Relaxed structures from a DFT study of Ga2Cl6 adsorbed on bare Cu(111)

They can include metastable forms and reference structures, such as a clean host or a free molecule. Learned potentials proposed many of the starting structures, and made any amorphous part.

A slab (Cl6Cu64Ga2), relaxed in r2SCAN+rVV10 with the first 32 atoms held:
72
Lattice="10.07 0 0 -5.035 8.7209 0 0 0 27" pbc="T T F"
Cu 0 1.454 5
Cu 2.518 1.454 5
Cu 5.035 1.454 5
Cu 7.553 1.454 5
Cu -1.259 3.634 5
Cu 1.259 3.634 5
Cu 3.776 3.634 5
Cu 6.294 3.634 5
Cu -2.518 5.814 5
Cu 0 5.814 5
Cu 2.518 5.814 5
Cu 5.035 5.814 5
Cu -3.776 7.994 5
Cu -1.259 7.994 5
Cu 1.259 7.994 5
Cu 3.776 7.994 5
Cu 1.259 0.727 7.056
Cu 3.776 0.727 7.056
Cu 6.294 0.727 7.056
Cu 8.811 0.727 7.056
Cu 0 2.907 7.056
Cu 2.518 2.907 7.056
Cu 5.035 2.907 7.056
Cu 7.553 2.907 7.056
Cu -1.259 5.087 7.056
Cu 1.259 5.087 7.056
Cu 3.776 5.087 7.056
Cu 6.294 5.087 7.056
Cu -2.518 7.267 7.056
Cu 0 7.267 7.056
Cu 2.518 7.267 7.056
Cu 5.035 7.267 7.056
Cu 2.483 4.377 9.039
Cu 2.49 0.031 9.148
Cu 4.995 0 9.136
Cu 7.511 0.017 9.102
Cu 10.037 0.023 9.083
Cu 1.24 2.203 9.129
Cu 3.729 2.182 9.092
Cu 6.256 2.199 9.092
Cu 8.782 2.197 9.085
Cu -0.036 4.381 9.079
Cu 5.008 4.4 9.098
Cu 7.522 4.388 9.091
Cu 3.745 6.548 9.127
Cu -1.303 6.57 9.105
Cu 1.219 6.575 9.102
Cu 6.24 6.559 9.132
Cu 3.746 3.65 11.021
Cu -0.053 1.486 11.118
Cu 5.001 1.487 11.1
Cu 7.523 1.504 11.107
Cu -1.303 3.656 11.112
Cu 1.193 3.693 11.109
Cu 6.262 3.651 11.111
Cu -2.579 5.817 11.117
Cu -0.059 5.828 11.111
Cu 2.436 5.819 11.085
Cu -3.844 8.033 11.117
Cu 3.752 8.036 11.099
Cu -1.313 8.009 11.196
Cu 1.236 8.026 11.189
Cu 2.471 1.494 11.258
Cu 4.981 5.835 11.271
Ga 2.412 4.436 13.114
Cl -1.591 7.16 13.572
Cl 1.739 8.345 13.585
Cl 2.696 2.221 13.697
Cl 4.426 5.465 13.656
Ga 0.262 7.231 14.791
Cl 1.046 5.115 15.016
Cl -0.065 8.041 16.716

A slab (Cl6Cu64Ga2), relaxed in r2SCAN+rVV10 with the first 32 atoms held:
72
Lattice="10.07 0 0 -5.035 8.7209 0 0 0 27" pbc="T T F"
Cu 0 1.454 5
Cu 2.518 1.454 5
Cu 5.035 1.454 5
Cu 7.553 1.454 5
Cu -1.259 3.634 5
Cu 1.259 3.634 5
Cu 3.776 3.634 5
Cu 6.294 3.634 5
Cu -2.518 5.814 5
Cu 0 5.814 5
Cu 2.518 5.814 5
Cu 5.035 5.814 5
Cu -3.776 7.994 5
Cu -1.259 7.994 5
Cu 1.259 7.994 5
Cu 3.776 7.994 5
Cu 1.259 0.727 7.056
Cu 3.776 0.727 7.056
Cu 6.294 0.727 7.056
Cu 8.811 0.727 7.056
Cu 0 2.907 7.056
Cu 2.518 2.907 7.056
Cu 5.035 2.907 7.056
Cu 7.553 2.907 7.056
Cu -1.259 5.087 7.056
Cu 1.259 5.087 7.056
Cu 3.776 5.087 7.056
Cu 6.294 5.087 7.056
Cu -2.518 7.267 7.056
Cu 0 7.267 7.056
Cu 2.518 7.267 7.056
Cu 5.035 7.267 7.056
Cu 5.004 0.031 9.045
Cu 2.494 0.016 9.095
Cu 7.515 0.028 9.113
Cu 10.037 0.014 9.086
Cu 1.229 2.2 9.081
Cu 3.75 2.204 9.097
Cu 6.273 2.198 9.142
Cu 8.771 2.192 9.101
Cu -0.036 4.372 9.075
Cu 2.483 4.401 9.124
Cu 5.011 4.375 9.109
Cu 7.505 4.389 9.146
Cu 3.729 6.549 9.117
Cu -1.306 6.561 9.088
Cu 1.24 6.558 9.086
Cu 6.279 6.551 9.125
Cu -0.044 5.806 11.03
Cu -0.013 1.473 11.104
Cu 2.47 1.482 11.121
Cu 4.973 1.479 11.12
Cu -1.29 3.646 11.101
Cu 1.21 3.638 11.108
Cu 3.714 3.658 11.115
Cu 4.996 5.85 11.114
Cu -3.811 8.03 11.119
Cu 3.754 8.009 11.099
Cu -1.286 8.056 11.101
Cu 1.182 8.051 11.077
Cu 7.537 1.471 11.194
Cu 6.241 3.663 11.191
Cu -2.546 5.848 11.252
Cu 2.466 5.845 11.261
Ga -0.014 7.371 13.109
Cl 8.043 1.143 13.604
Cl 5.305 3.384 13.591
Cl 1.842 6.057 13.635
Cl -1.817 6.01 13.651
Ga 6.339 1.853 14.814
Cl 4.938 0.083 15.058
Cl 6.863 2.548 16.739

A slab (Cl6Cu64Ga2), relaxed in r2SCAN+rVV10 with the first 32 atoms held:
72
Lattice="10.07 0 0 -5.035 8.7209 0 0 0 27" pbc="T T F"
Cu 0 1.454 5
Cu 2.518 1.454 5
Cu 5.035 1.454 5
Cu 7.553 1.454 5
Cu -1.259 3.634 5
Cu 1.259 3.634 5
Cu 3.776 3.634 5
Cu 6.294 3.634 5
Cu -2.518 5.814 5
Cu 0 5.814 5
Cu 2.518 5.814 5
Cu 5.035 5.814 5
Cu -3.776 7.994 5
Cu -1.259 7.994 5
Cu 1.259 7.994 5
Cu 3.776 7.994 5
Cu 1.259 0.727 7.056
Cu 3.776 0.727 7.056
Cu 6.294 0.727 7.056
Cu 8.811 0.727 7.056
Cu 0 2.907 7.056
Cu 2.518 2.907 7.056
Cu 5.035 2.907 7.056
Cu 7.553 2.907 7.056
Cu -1.259 5.087 7.056
Cu 1.259 5.087 7.056
Cu 3.776 5.087 7.056
Cu 6.294 5.087 7.056
Cu -2.518 7.267 7.056
Cu 0 7.267 7.056
Cu 2.518 7.267 7.056
Cu 5.035 7.267 7.056
Cu 2.494 0.011 9.125
Cu 4.995 0.006 9.095
Cu 7.537 0.003 9.101
Cu 10.05 0.014 9.125
Cu 1.251 2.18 9.085
Cu 3.734 2.187 9.108
Cu 6.266 2.213 9.1
Cu 8.784 2.204 9.089
Cu -0.036 4.377 9.088
Cu 2.479 4.395 9.121
Cu 5.018 4.383 9.116
Cu 7.536 4.375 9.116
Cu 1.258 6.548 9.064
Cu -1.296 6.564 9.117
Cu 3.749 6.557 9.114
Cu 6.264 6.554 9.132
Cu -0.053 1.506 11.114
Cu 5.013 1.478 11.1
Cu 7.508 1.458 11.1
Cu 1.227 3.644 11.129
Cu 3.725 3.629 11.105
Cu -0.002 5.845 11.085
Cu 4.994 5.807 11.143
Cu 1.221 8.029 11.087
Cu 2.493 1.494 11.202
Cu -1.279 3.638 11.175
Cu 6.236 3.614 11.174
Cu -2.526 5.836 11.152
Cu 2.467 5.83 11.208
Cu -3.827 8.024 11.153
Cu -1.249 8.009 11.208
Cu 3.732 8.056 11.173
Cl -2.599 8.639 13.028
Cl 7.319 4.492 13.055
Cl 3.949 6.618 13.051
Ga 0.153 3.045 13.181
Ga 0.757 6.698 13.165
Cl -0.496 1.593 14.619
Cl 0.634 4.865 14.631
Cl 0.978 8.323 14.552

A slab (Cl6Cu64Ga2), relaxed in rev-vdW-DF2 with the first 32 atoms held:
72
Lattice="10.204 0 0 -5.102 8.8369 0 0 0 27.3591" pbc="T T F"
Cu 0 1.473 5.066
Cu 2.551 1.473 5.066
Cu 5.102 1.473 5.066
Cu 7.653 1.473 5.066
Cu -1.276 3.682 5.066
Cu 1.276 3.682 5.066
Cu 3.826 3.682 5.066
Cu 6.378 3.682 5.066
Cu -2.551 5.891 5.066
Cu 0 5.891 5.066
Cu 2.551 5.891 5.066
Cu 5.102 5.891 5.066
Cu -3.826 8.1 5.066
Cu -1.276 8.1 5.066
Cu 1.276 8.1 5.066
Cu 3.826 8.1 5.066
Cu 1.276 0.737 7.15
Cu 3.826 0.737 7.15
Cu 6.378 0.737 7.15
Cu 8.928 0.737 7.15
Cu 0 2.946 7.15
Cu 2.551 2.946 7.15
Cu 5.102 2.946 7.15
Cu 7.653 2.946 7.15
Cu -1.276 5.155 7.15
Cu 1.276 5.155 7.15
Cu 3.826 5.155 7.15
Cu 6.378 5.155 7.15
Cu -2.551 7.364 7.15
Cu 0 7.364 7.15
Cu 2.552 7.364 7.15
Cu 5.102 7.364 7.15
Cu 2.528 0.027 9.239
Cu 5.08 0.016 9.167
Cu 10.166 0.006 9.23
Cu 1.267 2.211 9.232
Cu 3.781 2.222 9.215
Cu 6.365 2.231 9.198
Cu 8.897 2.219 9.219
Cu -0.027 4.433 9.199
Cu 5.089 4.427 9.226
Cu 7.615 4.423 9.225
Cu 2.518 4.451 9.218
Cu -1.3 6.64 9.194
Cu 1.252 6.642 9.236
Cu 6.35 6.646 9.203
Cu 7.623 0.022 9.27
Cu 3.781 6.654 9.262
Cu 5.067 1.509 11.157
Cu 1.227 3.689 11.247
Cu 3.78 3.716 11.229
Cu -1.297 8.07 11.237
Cu -0.017 1.501 11.251
Cu 7.645 1.515 11.301
Cu -1.288 3.718 11.25
Cu 6.343 3.733 11.333
Cu -2.583 5.914 11.26
Cu -0.056 5.887 11.26
Cu 5.083 5.912 11.257
Cu -3.848 8.106 11.256
Cu 1.204 8.113 11.275
Cu 2.522 1.49 11.415
Cu 2.505 5.902 11.357
Cu 3.799 8.124 11.369
Ga 5 0.095 13.284
Cl 6.557 2.365 13.331
Cl 3.018 1.238 13.845
Cl 2.253 5.396 13.813
Cl 4.057 8.487 13.83
Ga 2.776 7.156 15.08
Cl 0.797 8.261 15.482
Cl 3.644 6.651 16.964

A slab (Cl6Cu64Ga2), relaxed in vdW-DF2 with the first 32 atoms held:
72
Lattice="10.6168 0 0 -5.3084 9.1944 0 0 0 28.4661" pbc="T T F"
Cu 0 1.533 5.271
Cu 2.655 1.533 5.271
Cu 5.308 1.533 5.271
Cu 7.963 1.533 5.271
Cu -1.327 3.831 5.271
Cu 1.327 3.831 5.271
Cu 3.981 3.831 5.271
Cu 6.636 3.831 5.271
Cu -2.655 6.13 5.271
Cu 0 6.13 5.271
Cu 2.655 6.13 5.271
Cu 5.308 6.13 5.271
Cu -3.981 8.428 5.271
Cu -1.327 8.428 5.271
Cu 1.327 8.428 5.271
Cu 3.981 8.428 5.271
Cu 1.327 0.766 7.439
Cu 3.981 0.766 7.439
Cu 6.636 0.766 7.439
Cu 9.289 0.766 7.439
Cu 0 3.065 7.439
Cu 2.655 3.065 7.439
Cu 5.308 3.065 7.439
Cu 7.963 3.065 7.439
Cu -1.327 5.363 7.439
Cu 1.327 5.363 7.439
Cu 3.981 5.363 7.439
Cu 6.636 5.363 7.439
Cu -2.655 7.662 7.439
Cu 0 7.662 7.439
Cu 2.655 7.662 7.439
Cu 5.308 7.662 7.439
Cu -1.34 6.907 9.549
Cu 6.621 6.908 9.549
Cu 2.628 0.034 9.589
Cu 5.305 0.024 9.605
Cu 7.937 0.017 9.648
Cu 10.592 0.003 9.59
Cu 1.333 2.299 9.587
Cu 3.962 2.284 9.62
Cu 6.612 2.311 9.6
Cu 9.25 2.304 9.587
Cu -0.018 4.604 9.552
Cu 2.637 4.614 9.568
Cu 5.308 4.596 9.581
Cu 7.927 4.598 9.597
Cu 1.32 6.91 9.602
Cu 3.947 6.918 9.608
Cu 3.949 3.861 11.645
Cu 5.266 1.503 11.745
Cu -0.022 1.556 11.673
Cu -1.311 3.873 11.691
Cu 1.288 3.852 11.679
Cu -0.039 6.118 11.697
Cu -2.66 6.167 11.719
Cu 5.306 6.158 11.681
Cu -3.988 8.404 11.701
Cu -1.363 8.407 11.664
Cu 2.616 1.542 11.85
Cu 7.989 1.546 11.756
Cu 6.638 3.944 11.774
Cu 2.65 6.114 11.769
Cu 1.286 8.382 11.759
Cu 3.986 8.444 11.798
Cl 6.585 2.426 13.659
Cl 2.527 1.566 14.257
Cl 3.001 5.412 14.46
Cl 0.59 8.109 14.534
Cl 4.166 8.846 14.547
Ga -3.199 8.251 14.579
Ga 2.572 7.424 15.427
Cl 2.617 7.407 17.603

A slab (Cl6Cu64Ga2), relaxed in rev-vdW-DF2 with the first 32 atoms held:
72
Lattice="10.204 0 0 -5.102 8.8369 0 0 0 27.3591" pbc="T T F"
Cu 0 1.473 5.066
Cu 2.551 1.473 5.066
Cu 5.102 1.473 5.066
Cu 7.653 1.473 5.066
Cu -1.276 3.682 5.066
Cu 1.276 3.682 5.066
Cu 3.826 3.682 5.066
Cu 6.378 3.682 5.066
Cu -2.551 5.891 5.066
Cu 0 5.891 5.066
Cu 2.551 5.891 5.066
Cu 5.102 5.891 5.066
Cu -3.826 8.1 5.066
Cu -1.276 8.1 5.066
Cu 1.276 8.1 5.066
Cu 3.826 8.1 5.066
Cu 1.276 0.737 7.15
Cu 3.826 0.737 7.15
Cu 6.378 0.737 7.15
Cu 8.928 0.737 7.15
Cu 0 2.946 7.15
Cu 2.551 2.946 7.15
Cu 5.102 2.946 7.15
Cu 7.653 2.946 7.15
Cu -1.276 5.155 7.15
Cu 1.276 5.155 7.15
Cu 3.826 5.155 7.15
Cu 6.378 5.155 7.15
Cu -2.551 7.364 7.15
Cu 0 7.364 7.15
Cu 2.552 7.364 7.15
Cu 5.102 7.364 7.15
Cu 2.532 0.009 9.24
Cu 5.066 0.004 9.214
Cu 10.188 0.011 9.242
Cu 1.271 2.208 9.205
Cu 3.789 2.214 9.225
Cu 6.355 2.242 9.218
Cu 8.906 2.232 9.206
Cu -0.031 4.436 9.211
Cu 2.516 4.449 9.241
Cu 5.09 4.44 9.236
Cu 7.64 4.431 9.234
Cu -1.308 6.648 9.238
Cu 1.279 6.634 9.185
Cu 3.803 6.641 9.232
Cu 2.539 8.836 9.219
Cu 6.352 6.639 9.252
Cu 5.088 1.496 11.247
Cu 7.615 1.476 11.245
Cu 0.004 5.922 11.237
Cu 1.244 8.135 11.235
Cu -0.048 1.52 11.256
Cu 2.535 1.513 11.34
Cu -1.286 3.682 11.316
Cu 1.25 3.689 11.28
Cu 3.781 3.674 11.253
Cu 6.325 3.658 11.323
Cu -2.551 5.912 11.297
Cu 2.506 5.9 11.348
Cu 5.068 5.881 11.288
Cu -3.874 8.127 11.296
Cu -1.26 8.114 11.346
Cu 3.788 8.163 11.316
Cl 7.415 4.563 13.215
Cl 4.013 6.717 13.204
Cl -2.629 8.762 13.181
Ga 0.151 3.087 13.366
Ga 0.759 6.795 13.353
Cl -0.5 1.611 14.815
Cl 0.649 4.931 14.84
Cl 0.996 8.438 14.755

A slab (Cl6Cu64Ga2), relaxed in vdW-DF2 with the first 32 atoms held:
72
Lattice="10.6168 0 0 -5.3084 9.1944 0 0 0 28.4661" pbc="T T F"
Cu 0 1.533 5.271
Cu 2.655 1.533 5.271
Cu 5.308 1.533 5.271
Cu 7.963 1.533 5.271
Cu -1.327 3.831 5.271
Cu 1.327 3.831 5.271
Cu 3.981 3.831 5.271
Cu 6.636 3.831 5.271
Cu -2.655 6.13 5.271
Cu 0 6.13 5.271
Cu 2.655 6.13 5.271
Cu 5.308 6.13 5.271
Cu -3.981 8.428 5.271
Cu -1.327 8.428 5.271
Cu 1.327 8.428 5.271
Cu 3.981 8.428 5.271
Cu 1.327 0.766 7.439
Cu 3.981 0.766 7.439
Cu 6.636 0.766 7.439
Cu 9.289 0.766 7.439
Cu 0 3.065 7.439
Cu 2.655 3.065 7.439
Cu 5.308 3.065 7.439
Cu 7.963 3.065 7.439
Cu -1.327 5.363 7.439
Cu 1.327 5.363 7.439
Cu 3.981 5.363 7.439
Cu 6.636 5.363 7.439
Cu -2.655 7.662 7.439
Cu 0 7.662 7.439
Cu 2.655 7.662 7.439
Cu 5.308 7.662 7.439
Cu 2.649 0 9.601
Cu -1.332 2.318 9.559
Cu 1.333 2.295 9.587
Cu 3.956 2.288 9.583
Cu 6.63 2.342 9.586
Cu -2.651 4.603 9.608
Cu -0.007 4.631 9.594
Cu 2.627 4.612 9.617
Cu 5.318 4.614 9.615
Cu -1.35 6.905 9.627
Cu 1.35 6.893 9.566
Cu 3.983 6.898 9.598
Cu 6.628 6.9 9.64
Cu -0.021 9.189 9.575
Cu 2.656 9.177 9.587
Cu 5.306 9.186 9.612
Cu 5.328 1.549 11.685
Cu 7.946 1.529 11.685
Cu -0.046 1.552 11.68
Cu -1.278 3.807 11.718
Cu 3.962 3.795 11.694
Cu 5.3 6.1 11.739
Cu 0.04 6.19 11.738
Cu -4.019 8.443 11.741
Cu 1.314 8.469 11.688
Cu 2.669 1.586 11.774
Cu 1.315 3.824 11.783
Cu 6.604 3.769 11.812
Cu -2.61 6.137 11.754
Cu 2.639 6.085 11.758
Cu -1.286 8.449 11.777
Cu 3.95 8.501 11.78
Cl 4.095 6.964 13.704
Cl -2.761 9.152 13.696
Cl 7.563 4.863 13.761
Ga 0.12 3.386 13.98
Ga 0.594 7.217 13.987
Cl -0.581 1.757 15.32
Cl 0.95 8.907 15.386
Cl 0.525 5.268 15.532
